Relaxed structures from a DFT study of C at the coincidence interface of Rh(111) with two sheets of graphene

They can include metastable forms and reference structures, such as a clean host or a free molecule. Learned potentials proposed many of the starting structures, and made any amorphous part.

A slab (C64Rh91), relaxed in r2SCAN+rVV10 with the first 45 atoms held:
155
Lattice="9.3746 2.3196 0 -6.6962 6.9589 0 0 0 32.23" pbc="T T F"
C -3.356 3.497 9.67
C 5.347 3.485 9.67
C 4 3.873 9.671
C 6.356 4.457 9.671
C 3.663 5.233 9.67
C 4.673 6.205 9.671
C 5.68 2.144 9.925
C 3.005 2.914 9.928
C 7.684 4.075 9.928
C -2.361 4.456 9.925
C 2.336 5.615 9.925
C 4.34 7.546 9.928
C 4.676 1.186 10.109
C 3.344 1.572 10.128
C 7.012 1.767 10.12
C -0.698 2.72 10.128
C 8.012 2.727 10.109
C 1.674 3.304 10.109
C -1.03 4.066 10.109
C 1.343 4.65 10.12
C -2.7 5.798 10.12
C -4.032 6.185 10.109
C 2.008 6.963 10.109
C 3.008 7.923 10.128
C 2.346 0.584 10.385
C 0.992 0.979 10.434
C 0.657 2.349 10.385
C 9.347 2.323 10.385
C -0.012 5.023 10.369
C -0.347 6.391 10.406
C -1.7 6.785 10.369
C 0.67 7.366 10.369
Rh 0.968 2.531 12.643
Rh 9.034 2.502 12.643
Rh -0.329 4.842 12.638
Rh -4.348 7.182 12.643
Rh -1.699 7.15 12.638
Rh 0.985 7.182 12.638
Rh -1.703 2.513 12.715
Rh 3.668 2.546 12.715
Rh 6.334 2.536 12.712
Rh -3.027 4.827 12.712
Rh 5.01 4.845 12.739
Rh 2.348 4.853 12.712
Rh 3.69 7.157 12.715
C 5.262 3.538 6.529
C 4.927 4.892 6.501
C 3.587 5.279 6.539
C 5.932 5.859 6.531
C 6.936 1.8 6.649
C 4.257 2.572 6.584
C 2.918 2.959 6.607
C -2.103 3.153 6.577
C 6.601 3.152 6.576
C -1.1 4.118 6.649
C 7.606 4.119 6.593
C 2.583 4.312 6.59
C -3.778 4.892 6.588
C 3.253 6.632 6.593
C 4.257 7.598 6.611
C 2.249 0.639 6.683
C 4.592 1.22 6.654
C -0.431 1.413 6.662
C 1.914 1.993 6.671
C 0.574 2.379 6.676
C 9.279 2.379 6.678
C 0.24 3.732 6.671
C 1.245 4.699 6.658
C -1.435 5.472 6.677
C -2.774 5.858 6.656
C 0.91 6.052 6.683
C -0.43 6.438 6.705
C -5.452 6.631 6.674
C 1.914 7.018 6.66
C -3.109 7.212 6.677
C -0.765 7.792 6.676
C 1.579 8.372 6.673
Rh 5.012 1.739 14.85
Rh -1.675 4.08 14.85
Rh 0.987 4.059 14.84
Rh -3.033 6.403 14.84
Rh -0.346 6.392 14.841
Rh 2.319 6.397 14.85
Rh 1.006 8.713 14.84
Rh -0.337 1.749 14.86
Rh 2.325 1.746 14.86
Rh 3.661 4.064 14.859
Rh 6.361 4.068 14.859
Rh -5.705 6.401 14.86
Rh 5.008 6.404 14.859
Rh 0.992 0.98 17.025
Rh 3.677 0.979 17.02
Rh -3.028 3.3 17.02
Rh -0.35 3.305 17.02
Rh 2.332 3.3 17.024
Rh 5.011 3.301 17.021
Rh 7.687 3.3 17.023
Rh -4.365 5.617 17.023
Rh -1.687 5.619 17.014
Rh 0.992 5.618 17.014
Rh 3.671 5.617 17.02
Rh -0.347 7.939 17.014
Rh 2.327 7.934 17.02
Rh -1.684 2.524 19.218
Rh 0.991 2.525 19.221
Rh 3.668 2.526 19.218
Rh 6.352 2.523 19.214
Rh 9.031 2.527 19.221
Rh -0.348 4.845 19.213
Rh 2.328 4.846 19.214
Rh 5.01 4.846 19.211
Rh -3.023 4.85 19.214
Rh -4.365 7.168 19.221
Rh -1.686 7.167 19.213
Rh 0.994 7.165 19.213
Rh 3.673 7.169 19.218
Rh -0.347 1.754 21.417
Rh 2.334 1.755 21.417
Rh 5.012 1.754 21.412
Rh -1.685 4.073 21.412
Rh 0.994 4.075 21.413
Rh 3.673 4.074 21.412
Rh 6.35 4.073 21.412
Rh -5.702 6.392 21.417
Rh -3.022 6.392 21.413
Rh -0.345 6.393 21.411
Rh 2.333 6.393 21.413
Rh 5.012 6.392 21.412
Rh 0.993 8.712 21.413
Rh 0.994 0.981 23.585
Rh 3.673 0.981 23.585
Rh -3.024 3.3 23.583
Rh -0.346 3.302 23.585
Rh 2.333 3.301 23.585
Rh 5.011 3.3 23.583
Rh 7.689 3.3 23.585
Rh -4.362 5.62 23.585
Rh -1.684 5.62 23.586
Rh 0.993 5.621 23.586
Rh 3.672 5.621 23.583
Rh -0.346 7.939 23.586
Rh 2.332 7.939 23.585
Rh -1.686 2.528 25.734
Rh 0.993 2.529 25.733
Rh 3.671 2.529 25.734
Rh 6.348 2.529 25.733
Rh 9.028 2.529 25.733
Rh -3.025 4.847 25.733
Rh -0.347 4.848 25.734
Rh 2.332 4.849 25.733
Rh 5.01 4.848 25.733
Rh -4.365 7.168 25.733
Rh -1.687 7.168 25.734
Rh 0.993 7.168 25.734
Rh 3.672 7.168 25.734
